Relaxed surfaces of Ni8Zn3GeSi12 (F-43m)

Miller indices refer to the conventional cell with roughly a = 10.8 Å. A slab's termination, or an adsorbate's site, needn't be the most stable one. Unless it was free, the lattice is the bulk crystal's, which may come from another functional.

A (111) slab (2 Ge, 16 Ni, 24 Si and 6 Zn atoms), relaxed in r2SCAN with the first 24 atoms held:
48
Lattice="7.6652 0 0 -3.8326 6.6382 0 0 0 24.9325" pbc="T T F"
Si 0 2.241 10.099
Zn 3.833 2.213 10.119
Si -1.892 5.518 10.099
Si 1.892 5.518 10.099
Ni 1.887 1.089 10.914
Ni 5.778 1.089 10.914
Ni 0 4.425 10.908
Ni 3.833 4.46 10.914
Ge 0 0 11.684
Si 3.833 0.004 11.681
Si 1.92 3.317 11.681
Si 5.745 3.317 11.681
Zn 0 4.425 13.249
Si 1.941 1.121 13.269
Si 5.724 1.121 13.269
Si 3.833 4.397 13.269
Ni 0 0 13.995
Ni -1.911 3.322 14.029
Ni 1.911 3.322 14.029
Ni 0 6.632 14.029
Si 0 2.209 14.816
Zn 3.833 2.213 14.813
Si -1.92 5.534 14.816
Si 1.92 5.534 14.816
Zn 0 0 6.973
Si 3.833 0.026 7.135
Si 1.939 3.306 7.135
Si 5.726 3.306 7.135
Ni 3.833 2.213 7.708
Ni 0 2.196 7.821
Ni -1.93 5.54 7.821
Ni 1.93 5.54 7.821
Si 1.935 1.117 8.525
Si 5.73 1.117 8.525
Zn 0 4.425 8.521
Si 3.833 4.404 8.525
Zn 0 0 16.38
Si 3.833 0.009 16.383
Si 1.924 3.315 16.383
Si 5.741 3.315 16.383
Ni 0 2.259 17.13
Ni -1.876 5.508 17.13
Ni 1.876 5.508 17.13
Ni 3.833 2.213 17.223
Si 1.916 1.106 17.747
Si 5.749 1.106 17.747
Si 3.833 4.425 17.747
Ge 0 4.425 18.035

A (110) slab (3 Ge, 24 Ni, 36 Si and 9 Zn atoms), relaxed in r2SCAN with the first 24 atoms held:
72
Lattice="7.6652 0 0 0 10.8402 0 0 0 23.5911" pbc="T T F"
Ni 0 1.351 10.847
Ni 3.833 1.376 10.823
Si 1.913 5.42 10.849
Si 5.752 5.42 10.849
Si 1.941 8.13 10.828
Si 5.724 8.13 10.828
Si 1.92 0 10.856
Si 5.745 0 10.856
Si 1.892 2.71 10.877
Si 5.773 2.71 10.877
Ni 0 6.796 10.882
Ni 3.833 6.771 10.857
Si 0 0.035 12.768
Zn 3.833 0 12.768
Zn 0 2.71 12.768
Si 3.833 2.705 12.768
Ni 1.922 4.069 12.768
Ni 5.744 4.069 12.768
Si 0 5.385 12.768
Zn 3.833 5.42 12.768
Ge 0 8.13 12.768
Si 3.833 8.135 12.768
Ni 1.887 9.464 12.768
Ni 5.778 9.464 12.768
Ni 3.833 6.684 6.941
Ni 3.833 1.304 6.985
Ni 0 1.455 6.952
Si 1.896 2.827 6.959
Si 5.769 2.827 6.959
Si 1.914 5.336 7.02
Si 5.751 5.336 7.02
Ni 0 6.854 6.962
Si 1.908 8.234 7.016
Si 5.757 8.234 7.016
Si 1.917 10.744 7.022
Si 5.749 10.744 7.022
Zn 0 0.039 8.838
Ge 3.833 2.671 8.848
Zn 3.833 8.099 8.825
Si 0 2.721 8.866
Zn 0 5.436 8.875
Si 3.833 5.458 8.874
Si 0 8.131 8.866
Si 3.833 10.794 8.868
Ni 1.957 4.04 9.009
Ni 5.708 4.04 9.009
Ni 1.911 9.488 9.02
Ni 5.754 9.488 9.02
Ni 0 6.742 14.642
Si 1.971 0.032 14.66
Si 5.694 0.032 14.66
Ni 0 1.311 14.701
Ni 3.833 1.419 14.66
Si 1.902 2.69 14.688
Si 5.764 2.69 14.688
Si 1.956 5.427 14.716
Si 5.709 5.427 14.716
Ni 3.833 6.845 14.677
Si 1.897 8.115 14.716
Si 5.768 8.115 14.716
Ni 1.983 4.003 16.508
Ni 5.682 4.003 16.508
Si 3.833 5.436 16.531
Si 0 8.188 16.548
Ni 1.888 9.53 16.463
Ni 5.777 9.53 16.463
Si 0 2.781 16.564
Si 3.833 10.794 16.561
Zn 0 5.465 16.66
Zn 3.833 8.064 16.745
Zn 0 0.18 16.8
Ge 3.833 2.509 16.819

A (210) slab (5 Ge, 40 Ni, 60 Si and 15 Zn atoms), relaxed in r2SCAN with the first 44 atoms held:
120
Lattice="10.8402 0 0 -5.4201 12.1197 0 0 0 26.0931" pbc="T T F"
Si 5.42 4.843 11.228
Si 0 4.852 11.232
Si 2.71 4.863 11.199
Zn -2.71 10.908 11.23
Si -0.035 10.908 11.23
Ge 2.71 10.908 11.23
Si 5.455 10.908 11.23
Si 8.13 4.832 11.261
Ni -1.351 3.028 11.831
Ni 1.376 9.118 11.827
Ni 6.771 9.085 11.838
Ni 4.044 3.039 11.864
Si 0 1.21 12.447
Si 2.71 1.181 12.427
Si 5.42 1.214 12.438
Si -2.705 7.272 12.442
Zn 0 7.272 12.442
Si 2.705 7.272 12.442
Zn 5.42 7.272 12.442
Si 8.13 1.243 12.458
Ni 6.771 5.459 13.047
Ni 4.044 11.504 13.02
Ni 1.376 5.426 13.058
Ni -1.351 11.515 13.053
Si -2.71 9.711 13.623
Si -0.035 3.636 13.654
Ge 2.71 3.636 13.654
Si 5.455 3.636 13.654
Zn 8.13 3.636 13.654
Si 0 9.691 13.652
Si 2.71 9.68 13.685
Si 5.42 9.7 13.656
Ni 1.376 1.846 14.251
Ni 6.771 1.813 14.262
Ni -1.376 7.887 14.288
Ni 4.069 7.876 14.255
Zn 0 0 14.866
Si 2.705 0 14.866
Zn 5.42 0 14.866
Si 8.135 0 14.866
Si 8.13 6.029 14.851
Si 0 6.062 14.862
Si 2.71 6.091 14.882
Si 5.42 6.058 14.871
Ni 1.366 11.468 7.197
Si 0.461 2.881 7.435
Zn -0.09 9.563 7.525
Si 7.766 3.279 7.592
Si 2.704 3.494 7.654
Si 5.418 3.639 7.717
Si -2.621 9.522 7.684
Si 2.573 9.681 7.739
Zn 5.82 9.95 7.782
Ni 9.406 1.783 8.085
Ni -1.098 4.258 8.114
Ni 4.028 1.774 8.211
Ge -2.569 6.056 8.425
Ni 6.835 7.816 8.357
Ni 1.378 7.875 8.408
Zn 2.866 5.903 8.506
Si 5.438 5.981 8.742
Si -2.758 12.078 8.743
Si 5.416 0.035 8.824
Si 8.139 0.036 8.785
Si 0.049 0.093 8.751
Si 0.035 6.121 8.851
Ni 1.303 4.244 9.383
Ni -1.336 10.296 9.437
Ni 4.105 10.344 9.394
Ni 6.87 4.278 9.505
Zn -0.066 2.419 9.982
Si 2.706 2.418 9.999
Zn 5.44 2.414 10.018
Si 8.133 2.398 10.016
Si 2.788 8.486 10.011
Si 5.412 8.466 10.022
Si -0.045 8.449 10.072
Si -2.679 8.484 10.071
Ni 1.348 0.628 10.638
Ni -1.427 6.632 10.613
Ni 4.019 6.628 10.557
Ni 6.813 0.573 10.67
Ni -1.315 4.263 15.506
Ni 4.077 4.263 15.485
Ni -4.036 10.252 15.477
Ni 1.353 10.311 15.462
Si -0.002 2.44 16.064
Si 2.748 2.411 16.061
Si 5.373 2.408 16.111
Si 8.176 2.423 16.064
Ge -2.664 8.484 16.119
Si 0.044 8.509 16.083
Zn 2.713 8.488 16.139
Si 5.394 8.489 16.094
Ni 9.475 0.614 16.636
Ni 1.281 6.623 16.586
Ni 3.979 0.566 16.673
Ni 6.843 6.686 16.681
Si 8.082 4.745 17.34
Si 0.004 10.893 17.334
Si 2.75 10.91 17.318
Si 2.685 4.903 17.396
Si -2.749 10.848 17.375
Si 5.484 10.954 17.379
Zn 5.33 4.916 17.497
Zn -0.085 4.813 17.638
Ni 6.812 2.919 17.799
Ni 1.406 2.997 17.752
Ni -1.647 6.605 17.92
Ni -1.313 9.095 17.945
Ni 4.135 9.133 17.907
Si 5.37 1.205 18.365
Si 0.018 1.316 18.359
Si 2.706 7.244 18.417
Si 5.422 7.359 18.422
Zn 2.525 1.024 18.482
Si 0.318 7.546 18.493
Ge 8.335 1.307 18.689
Si -3.149 7.901 18.785
Ni 1.383 11.698 18.913

A (331) slab (5 Ge, 40 Ni, 60 Si and 15 Zn atoms), relaxed in r2SCAN with the first 44 atoms held:
120
Lattice="7.6652 0 0 3.8326 16.7059 0 0 0 27.0328" pbc="T T F"
Si 1.913 6.595 11.346
Si 5.752 6.595 11.346
Ge 3.833 14.947 11.342
Si 7.665 14.952 11.341
Si 1.892 3.951 11.94
Si 5.773 3.951 11.94
Si 3.833 12.276 11.972
Zn 7.665 12.31 11.964
Ni 7.665 2.635 12.281
Ni 3.833 2.665 12.299
Ni 5.754 10.994 12.274
Ni 9.576 10.994 12.274
Si 1.92 1.318 12.582
Si 5.745 1.318 12.582
Zn 3.833 9.672 12.586
Si 7.665 9.667 12.587
Zn 7.665 7.034 13.207
Si 3.833 7.068 13.199
Si 5.773 15.393 13.231
Si 9.557 15.393 13.231
Ni 1.946 5.695 13.523
Ni 5.719 5.695 13.523
Ni 3.833 14.082 13.485
Ni 7.665 14.063 13.514
Ge 3.833 4.396 13.829
Si 7.665 4.401 13.828
Si 5.745 12.75 13.832
Si 9.585 12.75 13.832
Si 5.724 10.106 14.427
Si 9.606 10.106 14.427
Si 3.833 1.725 14.459
Zn 7.665 1.759 14.451
Ni 1.911 0.443 14.761
Ni 5.754 0.443 14.761
Ni 3.833 8.79 14.768
Ni 7.665 8.82 14.786
Si 1.913 7.473 15.069
Si 5.752 7.473 15.069
Si 3.833 15.822 15.074
Zn 7.665 15.827 15.072
Si 1.892 4.842 15.718
Si 5.773 4.842 15.718
Zn 3.833 13.189 15.694
Si 7.665 13.223 15.686
Zn 3.832 16.604 7.133
Si 7.664 16.594 7.193
Zn 7.664 13.811 7.453
Ni 5.785 15.321 7.46
Ni 9.544 15.32 7.46
Si 3.832 14.013 7.643
Zn 3.832 11.447 8.149
Si 7.665 11.425 8.309
Si 1.927 3.009 8.391
Si 5.737 3.01 8.391
Ni 3.832 1.786 8.491
Ni 7.665 1.724 8.616
Ge 7.664 8.548 8.676
Ni 5.811 10.053 8.658
Ni 9.518 10.052 8.659
Si 1.945 0.459 8.829
Si 5.719 0.459 8.828
Si 3.832 8.868 8.88
Zn 3.832 6.291 9.19
Si 7.665 6.156 9.545
Si 5.733 14.452 9.495
Si 9.597 14.452 9.495
Ni 1.967 4.875 9.824
Ni 5.697 4.876 9.823
Ni 7.665 13.235 9.801
Ni 3.832 13.142 9.861
Si 3.832 3.537 10.06
Zn 7.665 3.574 10.06
Si 5.787 11.849 10.073
Si 9.543 11.85 10.073
Zn 3.833 0.876 10.718
Si 7.665 0.904 10.734
Si 5.745 9.201 10.734
Si 9.586 9.201 10.735
Ni 3.833 7.864 11.016
Ni 7.665 7.954 11.049
Ni 5.712 16.243 11.04
Ni 9.618 16.243 11.04
Ni 5.791 11.826 15.934
Ni 9.539 11.826 15.934
Ni 3.833 3.54 15.966
Ni 7.665 3.531 15.999
Si 1.918 2.218 16.307
Si 5.747 2.218 16.307
Ge 7.664 10.543 16.41
Si 3.832 10.587 16.374
Si 7.665 7.923 17.01
Zn 3.833 8.021 17.03
Si 5.748 16.25 16.968
Si 9.583 16.251 16.968
Ni 1.928 6.627 17.15
Ni 5.737 6.628 17.15
Ni 3.833 14.947 17.275
Ni 7.666 14.886 17.343
Zn 7.665 5.325 17.583
Si 3.833 5.35 17.554
Si 5.749 13.558 17.557
Si 9.581 13.558 17.557
Zn 3.833 2.719 18.234
Si 7.666 2.712 18.212
Si 5.735 11.147 18.217
Si 9.596 11.147 18.216
Ni 1.875 1.367 18.439
Ni 5.791 1.368 18.439
Ni 7.665 9.669 18.544
Ni 3.832 9.822 18.543
Si 3.833 0.106 18.595
Si 1.914 8.312 18.811
Si 5.751 8.312 18.811
Ge 3.833 16.697 18.875
Si 1.911 5.888 19.386
Si 5.755 5.889 19.386
Ni 7.666 4.477 19.744
Ni 3.833 4.63 19.692
Si 1.918 3.277 19.83
Si 5.748 3.278 19.83

A (511) slab (5 Ge, 40 Ni, 60 Si and 15 Zn atoms), relaxed in r2SCAN with the first 44 atoms held:
120
Lattice="7.6652 0 0 -3.8326 19.9147 0 0 0 24.411" pbc="T T F"
Si 0 6.637 10.388
Zn 3.833 6.638 10.384
Si -1.92 16.599 10.385
Si 1.92 16.599 10.385
Si 1.941 8.459 10.899
Si 5.724 8.459 10.899
Si 0 18.449 10.872
Zn 3.833 18.44 10.905
Ni 0 4.403 11.138
Ni 3.833 4.419 11.168
Ni -1.911 14.384 11.162
Ni 1.911 14.384 11.162
Si 1.913 0.365 11.426
Si 5.752 0.365 11.426
Ge 0 10.326 11.427
Si 3.833 10.328 11.422
Zn 3.833 2.213 11.948
Si 0 2.203 11.982
Si -1.941 12.194 11.955
Si 1.941 12.194 11.955
Ni 0 8.148 12.197
Ni 3.833 8.117 12.214
Ni -1.887 18.065 12.229
Ni 1.887 18.065 12.229
Si 1.913 4.06 12.471
Si 5.752 4.06 12.471
Si 0 14.013 12.475
Zn 3.833 14.014 12.47
Zn 0 5.901 12.991
Si 3.833 5.91 12.958
Si -1.941 15.834 12.985
Si 1.941 15.834 12.985
Ni 1.922 1.845 13.249
Ni 5.744 1.845 13.249
Ni 0 11.779 13.224
Ni 3.833 11.795 13.254
Si 1.913 7.741 13.512
Si 5.752 7.741 13.512
Ge 0 17.702 13.513
Si 3.833 17.703 13.508
Zn 3.833 9.589 14.034
Si -1.941 19.57 14.041
Si 1.941 19.57 14.041
Si 0 9.579 14.068
Ge 3.898 15.415 7.104
Si 5.346 5.482 7.347
Si -0.015 15.381 7.286
Si 2.31 5.418 7.38
Zn 0.005 6.319 7.399
Si 1.876 16.87 7.666
Si -1.871 17.078 7.776
Si 3.83 7.362 7.869
Ni 5.591 3.389 8.122
Ni -0.004 13.123 8.059
Zn -0.307 19.163 8.144
Ni 2.04 3.332 8.189
Ni 0.007 8.648 8.203
Ni 3.844 13.363 8.188
Si -3.317 19.141 8.246
Si 2.123 9.234 8.374
Si 5.559 9.25 8.38
Si 5.685 1.204 8.738
Si 0.001 10.925 8.738
Zn 3.834 11.02 8.684
Ni 2.185 18.9 8.666
Si 1.939 1.124 8.827
Ni 1.811 7.04 9.029
Ni 5.857 7.057 9.034
Ni 3.82 16.92 9.062
Ni 0.036 17.011 9.123
Ge -0.03 2.979 9.16
Si -1.904 12.879 9.284
Si 1.908 12.891 9.273
Si 3.849 2.896 9.401
Zn 0.004 14.724 9.79
Si 1.938 4.854 9.883
Si 5.72 4.859 9.866
Si 3.822 14.783 9.882
Ni 3.852 0.647 10.101
Ni -0.037 0.784 10.133
Ni -1.941 10.701 10.2
Ni 1.944 10.7 10.19
Ni 1.949 5.508 14.259
Ni 5.687 5.508 14.272
Ni 0.001 15.516 14.258
Ni 3.834 15.555 14.272
Si 3.805 1.453 14.487
Zn 0.005 1.489 14.573
Si -1.906 11.4 14.568
Si 1.912 11.408 14.568
Si 3.855 13.358 14.993
Si 1.825 3.309 15.108
Si 5.766 3.333 15.06
Zn 0.028 13.261 15.173
Ni 3.868 19.13 15.234
Ni 1.834 9.183 15.346
Ni 5.833 9.179 15.343
Ni 0.061 19.305 15.424
Si -1.9 15.038 15.567
Si 1.96 15.082 15.56
Si -0.016 5.219 15.686
Ge 3.797 5.136 15.754
Si 1.841 6.999 16.036
Si 5.796 7.003 16.045
Ni -1.005 17.043 16.138
Ni 3.826 2.884 16.167
Zn 4.155 16.962 16.183
Ni -2.106 12.864 16.288
Ni 2.144 12.883 16.288
Ni -0.078 2.989 16.376
Si 2.091 18.912 16.569
Si -1.916 19.044 16.578
Si 3.837 9.06 16.722
Zn 0.005 9.518 16.873
Zn 5.495 1.405 16.96
Si 2.125 10.77 17.039
Si 5.556 10.755 17.05
Si 1.01 16.816 16.963
Si 0.226 0.746 17.096
Ni 3.816 6.913 17.162

A (100) slab (2 Ge, 16 Ni, 24 Si and 6 Zn atoms), relaxed in r2SCAN with the first 20 atoms held:
48
Lattice="7.6652 0 0 0 7.6652 0 0 0 24.8448" pbc="T T F"
Si 0 0 11.071
Ge 3.833 0 11.076
Si 1.892 1.941 11.076
Si 5.773 1.941 11.076
Zn 0 3.833 11.076
Si 3.833 3.833 11.081
Si 1.892 5.724 11.076
Si 5.773 5.724 11.076
Ni 0 1.911 12.435
Ni 3.833 1.887 12.41
Ni 0 5.754 12.435
Ni 3.833 5.778 12.41
Zn 0 0 13.786
Si 3.833 0 13.821
Si 1.92 1.92 13.786
Si 5.745 1.92 13.786
Si 0 3.833 13.751
Zn 3.833 3.833 13.786
Si 1.92 5.745 13.786
Si 5.745 5.745 13.786
Ni 0 2.112 7.301
Ni 3.833 5.908 7.348
Zn 3.833 3.625 8.217
Si 3.833 0.228 8.319
Zn 0 7.521 8.279
Si 1.901 1.892 8.414
Si 5.764 1.892 8.414
Si 0 4.046 8.377
Si 1.901 5.749 8.413
Si 5.764 5.749 8.413
Ni 1.967 3.834 9.733
Ni 5.698 3.834 9.733
Ni 1.91 0.001 9.783
Ni 5.755 0.001 9.783
Ni 1.964 0.009 15.125
Ni 5.701 0.009 15.125
Ni 1.832 3.826 15.119
Ni 5.833 3.826 15.119
Si 3.833 3.992 16.431
Si 1.943 5.734 16.427
Si 5.723 5.734 16.427
Si 0 0.058 16.459
Si 1.906 1.892 16.453
Si 5.759 1.892 16.453
Zn 3.833 7.444 16.632
Ge 0 3.516 16.884
Ni 3.833 2.077 17.535
Ni 0 5.742 17.5

A (210) slab (5 Ge, 40 Ni, 60 Si and 15 Zn atoms), relaxed in r2SCAN with the first 48 atoms held:
120
Lattice="10.8402 0 0 -5.4201 12.1197 0 0 0 25.5373" pbc="T T F"
Si 5.42 0.005 10.644
Si 8.13 0.015 10.61
Ge -2.71 6.06 10.641
Si 0.035 6.06 10.641
Zn 2.71 6.06 10.641
Si 5.385 6.06 10.641
Si 5.42 12.115 10.639
Si -2.71 12.104 10.672
Ni 1.351 4.237 11.249
Ni 6.796 4.27 11.238
Ni -1.351 10.3 11.242
Ni 4.044 10.311 11.275
Si 2.71 8.453 11.838
Si 5.42 8.486 11.849
Zn 0 2.424 11.853
Si 2.715 2.424 11.853
Zn 5.42 2.424 11.853
Si 8.125 2.424 11.853
Si -2.71 8.515 11.869
Si 0 8.482 11.858
Ni -1.376 6.656 12.431
Ni 1.351 0.611 12.458
Ni 6.796 0.578 12.469
Ni 4.069 6.668 12.464
Si 2.71 4.863 13.034
Si 5.42 4.843 13.063
Si 8.13 4.832 13.096
Si 0 4.852 13.068
Zn -2.71 10.908 13.065
Si -0.035 10.908 13.065
Ge 2.71 10.908 13.065
Si 5.455 10.908 13.065
Ni -1.351 3.028 13.666
Ni 4.044 3.039 13.699
Ni 1.376 9.118 13.662
Ni 6.771 9.085 13.673
Si 0 1.21 14.282
Si 2.71 1.181 14.262
Si 5.42 1.214 14.273
Si 8.13 1.243 14.293
Si -2.705 7.272 14.277
Zn 0 7.272 14.277
Si 2.705 7.272 14.277
Zn 5.42 7.272 14.277
Ni 1.376 5.426 14.893
Ni 6.771 5.459 14.882
Ni -1.351 11.515 14.888
Ni 4.044 11.504 14.855
Si -2.984 10.766 7.042
Si 8.339 4.465 7.074
Zn 0.109 4.863 7.096
Si 2.455 10.749 7.069
Si -0.004 10.894 7.08
Si 5.412 10.95 7.125
Si 2.581 4.761 7.211
Zn 6.046 5.259 7.262
Ni -1.506 9.086 7.539
Ni 3.926 9.111 7.576
Ge 2.875 1.042 7.745
Ni 1.432 2.904 7.825
Ni 6.769 2.981 7.776
Zn 8.295 1.049 7.926
Si 5.418 1.137 8.124
Si -2.838 7.254 8.085
Si -0.008 1.117 8.173
Si 0.017 7.324 8.187
Si 2.592 7.295 8.169
Si 5.403 7.412 8.228
Ni 4.114 5.492 8.72
Ni -1.355 5.494 8.85
Ni 1.356 11.526 8.937
Ni -4.02 11.531 8.972
Zn -0.064 9.665 9.346
Si 5.369 3.603 9.435
Si 8.175 3.583 9.425
Si -2.723 9.675 9.421
Si 2.692 9.7 9.439
Zn 5.386 9.686 9.401
Si -0.008 3.599 9.469
Si 2.773 3.675 9.484
Ni 3.985 1.764 9.968
Ni 9.445 1.778 10.005
Ni 1.346 7.902 10.081
Ni 6.794 7.854 10.083
Si 5.454 3.647 15.533
Si -0.05 3.654 15.513
Ge 2.744 3.665 15.545
Zn 8.166 3.673 15.543
Si -2.67 9.699 15.476
Si -0.009 9.71 15.491
Si 2.734 9.704 15.493
Si 5.42 9.717 15.523
Ni 6.774 1.806 15.993
Ni 1.356 1.858 15.965
Ni -1.371 7.902 16.033
Ni 4.012 7.894 16.036
Si -2.668 6.075 16.749
Si -0.042 6.078 16.671
Zn 5.358 0.033 16.84
Si 8.132 0.013 16.754
Si 2.696 0.055 16.81
Si 2.752 6.061 16.763
Si 5.409 6.077 16.76
Zn -5.403 12.098 16.779
Ni -3.954 10.209 17.245
Ni 1.381 10.278 17.183
Ni 4.104 4.238 17.35
Ni -1.285 4.283 17.365
Si 0.035 2.464 17.833
Si 0.091 8.494 17.815
Si 5.382 8.516 17.777
Si 5.583 2.516 17.872
Si 2.44 2.597 17.934
Si 8.013 2.564 17.872
Zn 2.805 8.532 18.014
Ge -2.438 8.576 18.108
Ni 1.278 6.663 18.324
Ni 6.813 6.898 18.317
Ni 9.359 0.919 18.42
Ni 3.94 1.119 18.416

A (511) slab (5 Ge, 40 Ni, 60 Si and 15 Zn atoms), relaxed in r2SCAN with the first 44 atoms held:
120
Lattice="7.6652 0 0 -3.8326 19.9147 0 0 0 24.4413" pbc="T T F"
Si 1.913 4.06 10.409
Si 5.752 4.06 10.409
Si 0 14.013 10.413
Zn 3.833 14.014 10.408
Zn 0 5.901 10.93
Si 3.833 5.91 10.896
Si -1.941 15.834 10.923
Si 1.941 15.834 10.923
Ni 1.922 1.845 11.187
Ni 5.744 1.845 11.187
Ni 0 11.779 11.162
Ni 3.833 11.795 11.193
Si 3.833 17.703 11.447
Si 1.913 7.741 11.45
Si 5.752 7.741 11.45
Ge 0 17.702 11.451
Si 0 9.579 12.006
Zn 3.833 9.589 11.973
Si -1.941 19.57 11.98
Si 1.941 19.57 11.98
Ni 0 15.523 12.222
Ni 3.833 15.493 12.239
Ni 1.946 5.526 12.254
Ni 5.719 5.526 12.254
Zn 0 1.475 12.494
Si 3.833 1.474 12.499
Si -1.913 11.436 12.495
Si 1.913 11.436 12.495
Si 1.892 3.296 13.009
Si 5.773 3.296 13.009
Zn 0 13.276 13.016
Si 3.833 13.286 12.983
Ni 0 19.154 13.249
Ni 1.922 9.221 13.273
Ni 5.744 9.221 13.273
Ni 3.833 19.171 13.279
Si 0 5.164 13.533
Ge 3.833 5.163 13.538
Si -1.913 15.117 13.537
Si 1.913 15.117 13.537
Si 1.892 7.031 14.066
Si 5.773 7.031 14.066
Si 0 16.955 14.092
Zn 3.833 16.964 14.059
Ge 0.009 2.869 7.173
Ni 3.834 16.637 7.229
Si 3.822 2.831 7.354
Ni 5.909 6.658 7.411
Si -2.134 12.808 7.402
Si 2.129 12.804 7.4
Zn 0 14.016 7.585
Si 5.636 4.462 7.729
Si 2.004 4.488 7.816
Si 3.828 14.512 7.772
Ni 3.84 0.568 8.057
Ni 0.009 0.804 8.203
Zn 3.534 6.553 8.179
Ni -2.039 10.685 8.176
Ni 2.035 10.686 8.193
Si 0.18 6.717 8.439
Si -1.911 16.614 8.398
Si 1.913 16.613 8.399
Si 0.003 18.281 8.674
Si 5.746 8.417 8.812
Si 1.921 8.457 8.833
Zn 3.831 18.427 8.825
Ni 0.004 4.418 9.018
Ni -1.837 14.409 9.095
Ni 1.835 14.411 9.098
Ni 3.832 4.382 9.219
Ge -0.011 10.337 9.209
Si 1.93 0.337 9.31
Si 5.746 0.337 9.307
Si 3.842 10.261 9.424
Zn 3.83 2.105 9.824
Si -0.005 2.252 9.887
Si -1.936 12.195 9.902
Si 1.931 12.203 9.901
Ni 3.828 8.027 10.117
Ni 0.009 8.195 10.234
Ni -1.896 18.063 10.231
Ni 1.895 18.063 10.233
Ni -0.009 3.024 14.307
Ni 3.84 2.969 14.27
Ni -1.987 12.875 14.337
Ni 2.01 12.918 14.356
Si 3.867 8.858 14.547
Zn -0.007 8.826 14.598
Si -1.911 18.787 14.608
Si 1.913 18.799 14.6
Si 0.005 0.805 14.999
Si 1.871 10.716 15.062
Zn 3.831 0.717 15.211
Si -1.791 10.655 15.163
Ni -0.026 6.543 15.258
Ni -1.834 16.549 15.377
Ni 1.846 16.569 15.355
Ni 3.789 6.752 15.459
Ni 0.073 14.584 15.504
Si 1.906 2.535 15.617
Si 5.744 2.537 15.611
Si 0.002 12.369 15.688
Ni 3.828 10.457 16.107
Si -2.084 14.416 16.145
Si 4.072 4.418 16.214
Si 2.207 14.461 16.183
Ni 1.695 0.346 16.33
Ni 5.971 0.352 16.325
Zn -0.268 4.375 16.294
Ge 3.882 12.71 16.384
Ni 0.127 10.245 16.453
Si 1.783 6.298 16.615
Si 5.772 6.407 16.559
Si 3.841 16.308 16.658
Zn 2.333 8.747 16.856
Zn 0.018 16.923 16.941
Ni 2.083 4.162 17.128
Si -0.099 8.027 17.133
Si -2.146 18.146 17.089
Si 2.19 18.149 17.077
